Relaxed surfaces of CoTe2O5 (Pbcn)

Miller indices refer to the conventional cell with roughly a = 7.2 Å, b = 10.6 Å, c = 6.0 Å. A slab's termination, or an adsorbate's site, needn't be the most stable one. Unless it was free, the lattice is the bulk crystal's, which may come from another functional.

A (001) slab with H2O added as an adsorbate (8 Co, 2 H, 41 O and 16 Te atoms, net moment 2 μB), relaxed in r2SCAN+U with the first 20 atoms held:
67
Lattice="7.3467 0 0 0 10.709 0 0 0 26.0927" pbc="T T F"
Te 2.484 1.488 5.998
Te 1.18 6.842 5.996
O 0.974 0.516 6.345
O 2.691 5.872 6.346
O 3.796 0.669 7.124
O 2.27 3.018 7.053
O 7.216 6.023 7.123
O 1.39 8.373 7.05
Co 3.732 4.67 7.554
Co 7.278 10.023 7.554
O 5.104 3.23 7.713
O 5.902 8.585 7.718
O 6.224 0.741 8.526
O 4.789 6.093 8.529
Te 4.65 1.731 8.698
Te 6.362 7.084 8.697
Te 0.923 3.71 8.855
Te 2.74 9.067 8.851
O 2.528 4.617 9.198
O 1.134 9.97 9.199
O 1.295 2.21 9.915
O 2.38 7.566 9.91
Co 7.298 0.678 10.322
O 7.314 4.691 10.326
Co 3.718 6.024 10.328
O 3.7 10.057 10.327
O 5.161 7.598 10.642
O 5.846 2.25 10.653
O 4.777 4.72 11.533
O 6.262 10.037 11.49
Te 6.326 3.712 11.746
Te 4.692 9.069 11.718
Te 2.657 1.664 11.86
Te 0.998 6.978 11.855
O 1.11 0.661 12.088
O 2.563 6.003 12.097
O 1.496 8.481 12.881
O 2.163 3.125 12.954
O 3.661 0.683 13.257
Co 3.648 4.73 13.338
O 7.334 6.032 13.272
Co 0.056 10.017 13.26
O 4.981 3.149 13.658
O 6.052 8.508 13.734
O 6.246 0.74 14.348
O 4.757 6.154 14.501
Te 4.648 1.643 14.725
Te 6.411 7.006 14.789
Te 2.742 8.972 14.769
Te 1.058 3.578 14.862
O 1.139 9.892 15.042
O 2.607 4.558 15.085
O 2.331 7.402 15.638
O 1.532 2.043 15.785
Co 0.132 0.651 15.993
Co 3.664 6.106 16.169
O 3.6 10.011 16.385
O 6.085 2.324 16.477
O 0.318 4.619 16.628
O 5.184 7.707 16.645
O 4.766 4.769 17.098
O 6.406 10.252 17.245
H 1.675 5.533 17.415
Te 6.237 3.808 17.593
Te 4.889 9.286 17.593
O 2.522 5.862 17.792
H 2.983 5.07 18.11

A (001) slab with H2O added as an adsorbate (8 Co, 2 H, 41 O and 16 Te atoms), relaxed in r2SCAN+U with the first 20 atoms held:
67
Lattice="7.3467 0 0 0 10.709 0 0 0 26.0927" pbc="T T F"
Te 2.484 1.488 5.998
Te 1.18 6.842 5.996
O 0.974 0.516 6.345
O 2.691 5.872 6.346
O 3.796 0.669 7.124
O 2.27 3.018 7.053
O 7.216 6.023 7.123
O 1.39 8.373 7.05
Co 3.732 4.67 7.554
Co 7.278 10.023 7.554
O 5.104 3.23 7.713
O 5.902 8.585 7.718
O 6.224 0.741 8.526
O 4.789 6.093 8.529
Te 4.65 1.731 8.698
Te 6.362 7.084 8.697
Te 0.923 3.71 8.855
Te 2.74 9.067 8.851
O 2.528 4.617 9.198
O 1.134 9.97 9.199
O 1.298 2.211 9.913
O 2.378 7.563 9.907
Co 7.301 0.68 10.318
O 7.317 4.686 10.332
Co 3.723 6.022 10.328
O 3.692 10.054 10.331
O 5.158 7.596 10.644
O 5.851 2.244 10.654
O 4.779 4.703 11.525
O 6.251 10.04 11.485
Te 6.332 3.702 11.748
Te 4.686 9.065 11.722
Te 1.008 6.978 11.839
Te 2.649 1.683 11.889
O 1.096 0.686 12.091
O 2.578 6.013 12.099
O 1.48 8.489 12.855
O 2.166 3.139 13.002
Co 0.038 10.027 13.245
O 3.641 0.683 13.275
Co 3.656 4.716 13.32
O 0.021 6.02 13.27
O 4.979 3.139 13.665
O 6.05 8.485 13.715
O 6.223 0.732 14.349
O 4.79 6.096 14.446
Te 4.636 1.638 14.737
Te 6.415 6.974 14.756
Te 2.681 8.955 14.785
Te 1.078 3.611 14.939
O 1.13 9.979 14.985
O 2.657 4.576 15.145
O 2.155 7.466 15.7
O 1.535 2.052 15.817
Co 0.105 0.64 16
Co 3.635 6.069 16.198
O 3.567 10.007 16.383
O 6.106 2.253 16.521
O 5.035 7.618 16.628
O 0.348 4.566 16.71
O 6.38 10.115 17.175
O 4.848 4.684 17.334
H 1.659 5.397 17.568
Te 4.831 9.224 17.574
Te 6.314 3.679 17.711
O 2.507 5.751 17.925
H 3.026 4.982 18.207

A (001) slab with H2O added as an adsorbate (8 Co, 2 H, 41 O and 16 Te atoms), relaxed in r2SCAN+U with the first 20 atoms held:
67
Lattice="7.3467 0 0 0 10.709 0 0 0 26.0927" pbc="T T F"
Te 2.484 1.488 5.998
Te 1.18 6.842 5.996
O 0.974 0.516 6.345
O 2.691 5.872 6.346
O 3.796 0.669 7.124
O 2.27 3.018 7.053
O 7.216 6.023 7.123
O 1.39 8.373 7.05
Co 3.732 4.67 7.554
Co 7.278 10.023 7.554
O 5.104 3.23 7.713
O 5.902 8.585 7.718
O 6.224 0.741 8.526
O 4.789 6.093 8.529
Te 4.65 1.731 8.698
Te 6.362 7.084 8.697
Te 0.923 3.71 8.855
Te 2.74 9.067 8.851
O 2.528 4.617 9.198
O 1.134 9.97 9.199
O 1.297 2.21 9.914
O 2.38 7.564 9.909
Co 7.298 0.678 10.32
O 7.319 4.687 10.332
Co 3.723 6.024 10.327
O 3.694 10.054 10.33
O 5.161 7.596 10.644
O 5.851 2.244 10.653
O 4.777 4.705 11.521
O 6.251 10.041 11.493
Te 6.328 3.705 11.745
Te 4.686 9.063 11.723
Te 2.649 1.671 11.875
Te 1.011 6.981 11.851
O 1.099 0.671 12.086
O 2.581 6.013 12.096
O 1.487 8.477 12.891
O 2.16 3.13 12.977
O 3.638 0.677 13.272
Co 3.646 4.714 13.32
O 0.028 6.016 13.273
Co 0.042 10.024 13.254
O 4.969 3.136 13.662
O 6.049 8.486 13.707
O 6.22 0.731 14.359
O 4.806 6.082 14.448
Te 4.626 1.636 14.734
Te 6.416 6.983 14.759
Te 2.702 8.978 14.81
Te 1.049 3.595 14.901
O 1.131 9.97 15.013
O 2.613 4.584 15.111
O 2.221 7.477 15.75
O 1.514 2.06 15.818
Co 0.097 0.65 16.012
Co 3.626 6.071 16.177
O 3.571 10.027 16.401
O 6.068 2.279 16.527
O 0.297 4.59 16.643
O 5.072 7.659 16.588
O 6.382 10.155 17.208
O 4.808 4.74 17.282
H 1.61 5.381 17.532
Te 4.846 9.231 17.578
Te 6.277 3.736 17.675
O 2.431 5.731 17.94
H 2.938 4.956 18.216

A (001) slab with NH3 added as an adsorbate (8 Co, 3 H, 1 N, 40 O and 16 Te atoms), relaxed in r2SCAN+U with the first 20 atoms held:
68
Lattice="7.3467 0 0 0 10.709 0 0 0 26.0927" pbc="T T F"
Te 2.484 1.488 5.998
Te 1.18 6.842 5.996
O 0.974 0.516 6.345
O 2.691 5.872 6.346
O 3.796 0.669 7.124
O 2.27 3.018 7.053
O 7.216 6.023 7.123
O 1.39 8.373 7.05
Co 3.732 4.67 7.554
Co 7.278 10.023 7.554
O 5.104 3.23 7.713
O 5.902 8.585 7.718
O 6.224 0.741 8.526
O 4.789 6.093 8.529
Te 4.65 1.731 8.698
Te 6.362 7.084 8.697
Te 0.923 3.71 8.855
Te 2.74 9.067 8.851
O 2.528 4.617 9.198
O 1.134 9.97 9.199
O 1.299 2.206 9.904
O 2.382 7.568 9.919
Co 7.294 0.678 10.318
O 7.328 4.693 10.342
Co 3.726 6.02 10.324
O 3.702 10.044 10.325
O 5.866 2.248 10.643
O 5.163 7.591 10.646
O 4.763 4.687 11.504
O 6.25 10.037 11.489
Te 6.329 3.706 11.745
Te 4.685 9.06 11.722
Te 2.635 1.676 11.868
Te 1.025 7.003 11.865
O 1.088 0.657 12.079
O 2.575 6.004 12.089
O 2.13 3.114 12.957
O 1.532 8.458 12.967
Co 0.061 10.017 13.243
O 3.611 0.636 13.262
Co 3.575 4.642 13.264
O 0.051 5.999 13.261
O 4.921 3.098 13.61
O 6.097 8.463 13.652
O 4.792 6.085 14.339
O 6.2 0.698 14.357
Te 4.6 1.615 14.7
Te 6.407 6.962 14.715
Te 2.666 8.982 14.912
Te 0.971 3.649 15.147
O 1.068 9.928 15.083
O 2.624 4.533 15.194
O 2.218 7.455 15.86
Co 0.052 0.68 15.998
O 1.491 2.062 15.97
Co 3.632 6.067 16.001
O 6.021 2.488 16.282
O 5.062 7.83 16.385
O 3.424 10.047 16.584
O 0.321 4.522 16.836
O 4.887 5.118 17.227
O 6.24 10.389 17.298
H 3.164 2.488 17.355
Te 4.834 9.244 17.582
Te 6.039 3.769 17.659
N 3.743 2.593 18.193
H 3.774 1.679 18.63
H 3.227 3.211 18.81

A (001) slab with NH3 added as an adsorbate (8 Co, 3 H, 1 N, 40 O and 16 Te atoms, net moment 2 μB), relaxed in r2SCAN+U with the first 20 atoms held:
68
Lattice="7.3467 0 0 0 10.709 0 0 0 26.0927" pbc="T T F"
Te 2.484 1.488 5.998
Te 1.18 6.842 5.996
O 0.974 0.516 6.345
O 2.691 5.872 6.346
O 3.796 0.669 7.124
O 2.27 3.018 7.053
O 7.216 6.023 7.123
O 1.39 8.373 7.05
Co 3.732 4.67 7.554
Co 7.278 10.023 7.554
O 5.104 3.23 7.713
O 5.902 8.585 7.718
O 6.224 0.741 8.526
O 4.789 6.093 8.529
Te 4.65 1.731 8.698
Te 6.362 7.084 8.697
Te 0.923 3.71 8.855
Te 2.74 9.067 8.851
O 2.528 4.617 9.198
O 1.134 9.97 9.199
O 1.288 2.209 9.912
O 2.376 7.569 9.914
Co 7.293 0.667 10.329
O 7.31 4.701 10.336
Co 3.712 6.034 10.323
O 3.695 10.047 10.322
O 5.853 2.245 10.635
O 5.172 7.603 10.66
O 4.738 4.673 11.492
O 6.223 10.082 11.539
Te 6.314 3.713 11.717
Te 4.678 9.064 11.747
Te 2.664 1.617 11.871
Te 1.001 7.027 11.86
O 1.092 0.654 12.107
O 2.552 6.025 12.088
O 2.172 3.12 12.904
O 1.47 8.478 12.976
O 7.328 6.038 13.236
O 3.661 0.672 13.292
Co 3.61 4.671 13.264
Co 0 10.089 13.353
O 6.001 8.517 13.671
O 4.955 3.147 13.752
O 4.771 6.084 14.36
O 6.234 0.779 14.532
Te 0.906 3.642 14.746
Te 6.364 7.004 14.724
Te 4.593 1.646 14.807
Te 2.602 8.955 14.887
O 2.48 4.609 15.02
O 1.06 9.959 15.099
O 1.331 2.141 15.718
O 2.13 7.431 15.829
Co 3.524 6.02 15.994
Co 0.019 0.753 16.24
O 7.307 4.717 16.313
O 4.956 7.622 16.499
O 3.4 9.949 16.604
O 5.814 2.352 16.684
O 6.245 10.096 17.19
O 4.516 4.859 17.273
H 2.014 0.119 17.559
Te 6.09 3.967 17.573
Te 4.778 9.108 17.614
N 1.193 0.637 17.886
H 1.51 1.535 18.229
H 0.731 0.122 18.625

A (001) slab with NH3 added as an adsorbate (8 Co, 3 H, 1 N, 40 O and 16 Te atoms), relaxed in r2SCAN+U with the first 20 atoms held:
68
Lattice="7.3467 0 0 0 10.709 0 0 0 26.0927" pbc="T T F"
Te 2.484 1.488 5.998
Te 1.18 6.842 5.996
O 0.974 0.516 6.345
O 2.691 5.872 6.346
O 3.796 0.669 7.124
O 2.27 3.018 7.053
O 7.216 6.023 7.123
O 1.39 8.373 7.05
Co 3.732 4.67 7.554
Co 7.278 10.023 7.554
O 5.104 3.23 7.713
O 5.902 8.585 7.718
O 6.224 0.741 8.526
O 4.789 6.093 8.529
Te 4.65 1.731 8.698
Te 6.362 7.084 8.697
Te 0.923 3.71 8.855
Te 2.74 9.067 8.851
O 2.528 4.617 9.198
O 1.134 9.97 9.199
O 1.288 2.208 9.914
O 2.373 7.568 9.91
Co 7.287 0.665 10.33
O 7.315 4.699 10.334
Co 3.713 6.035 10.321
O 3.696 10.043 10.324
O 5.853 2.242 10.638
O 5.169 7.597 10.659
O 4.749 4.677 11.488
O 6.225 10.068 11.535
Te 6.319 3.709 11.721
Te 4.678 9.058 11.746
Te 2.654 1.62 11.852
Te 1.007 7.027 11.868
O 1.084 0.655 12.103
O 2.565 6.038 12.09
O 2.178 3.123 12.887
O 1.466 8.481 12.986
O 0.002 6.027 13.245
O 3.641 0.662 13.278
Co 3.621 4.673 13.253
Co 0.002 10.072 13.34
O 4.96 3.127 13.719
O 6.011 8.496 13.669
O 4.794 6.072 14.365
O 6.205 0.724 14.49
Te 6.382 6.992 14.728
Te 4.59 1.622 14.771
Te 0.942 3.631 14.764
Te 2.612 8.959 14.902
O 2.492 4.649 14.986
O 1.059 9.962 15.123
O 1.424 2.165 15.751
O 2.153 7.431 15.839
Co 3.548 6.008 16
Co 0.041 0.712 16.247
O 0.006 4.704 16.33
O 4.972 7.586 16.536
O 5.91 2.298 16.646
O 3.419 9.93 16.6
O 4.544 4.769 17.216
O 6.219 10.062 17.312
H 2.088 0.106 17.635
Te 6.128 3.914 17.557
Te 4.745 9.059 17.664
N 1.27 0.607 17.982
H 1.579 1.509 18.319
H 0.839 0.081 18.73

A (001) slab (8 Co, 40 O and 16 Te atoms), relaxed in r2SCAN+U with the first 20 atoms held:
64
Lattice="7.3467 0 0 0 10.709 0 0 0 26.0927" pbc="T T F"
Te 2.484 1.488 5.998
Te 1.18 6.842 5.996
O 0.974 0.516 6.345
O 2.691 5.872 6.346
O 3.796 0.669 7.124
O 2.27 3.018 7.053
O 7.216 6.023 7.123
O 1.39 8.373 7.05
Co 3.732 4.67 7.554
Co 7.278 10.023 7.554
O 5.104 3.23 7.713
O 5.902 8.585 7.718
O 6.224 0.741 8.526
O 4.789 6.093 8.529
Te 4.65 1.731 8.698
Te 6.362 7.084 8.697
Te 0.923 3.71 8.855
Te 2.74 9.067 8.851
O 2.528 4.617 9.198
O 1.134 9.97 9.199
O 1.292 2.207 9.911
O 2.376 7.566 9.911
Co 7.291 0.672 10.323
O 7.318 4.692 10.333
Co 3.719 6.029 10.323
O 3.696 10.046 10.327
O 5.853 2.244 10.646
O 5.162 7.595 10.652
O 4.766 4.692 11.503
O 6.24 10.049 11.506
Te 6.326 3.706 11.736
Te 4.681 9.06 11.734
Te 2.65 1.646 11.863
Te 1.012 7.003 11.863
O 1.087 0.664 12.093
O 2.576 6.023 12.094
O 2.173 3.117 12.939
O 1.483 8.47 12.946
O 3.629 0.661 13.276
Co 3.622 4.682 13.273
O 0.029 6.017 13.271
Co 0.036 10.037 13.278
O 4.958 3.137 13.678
O 6.044 8.494 13.679
O 6.194 0.733 14.398
O 4.814 6.085 14.398
Te 4.592 1.642 14.746
Te 6.415 6.998 14.744
Te 0.977 3.627 14.892
Te 2.68 8.982 14.899
O 2.552 4.614 15.067
O 1.102 9.965 15.075
O 1.432 2.123 15.87
O 2.228 7.477 15.877
Co 0.056 0.689 16.046
Co 3.603 6.041 16.042
O 5.95 2.338 16.541
O 0.125 4.685 16.47
O 5.057 7.692 16.543
O 3.529 10.038 16.478
O 4.647 4.836 17.242
O 6.355 10.193 17.242
Te 6.158 3.87 17.597
Te 4.847 9.222 17.599
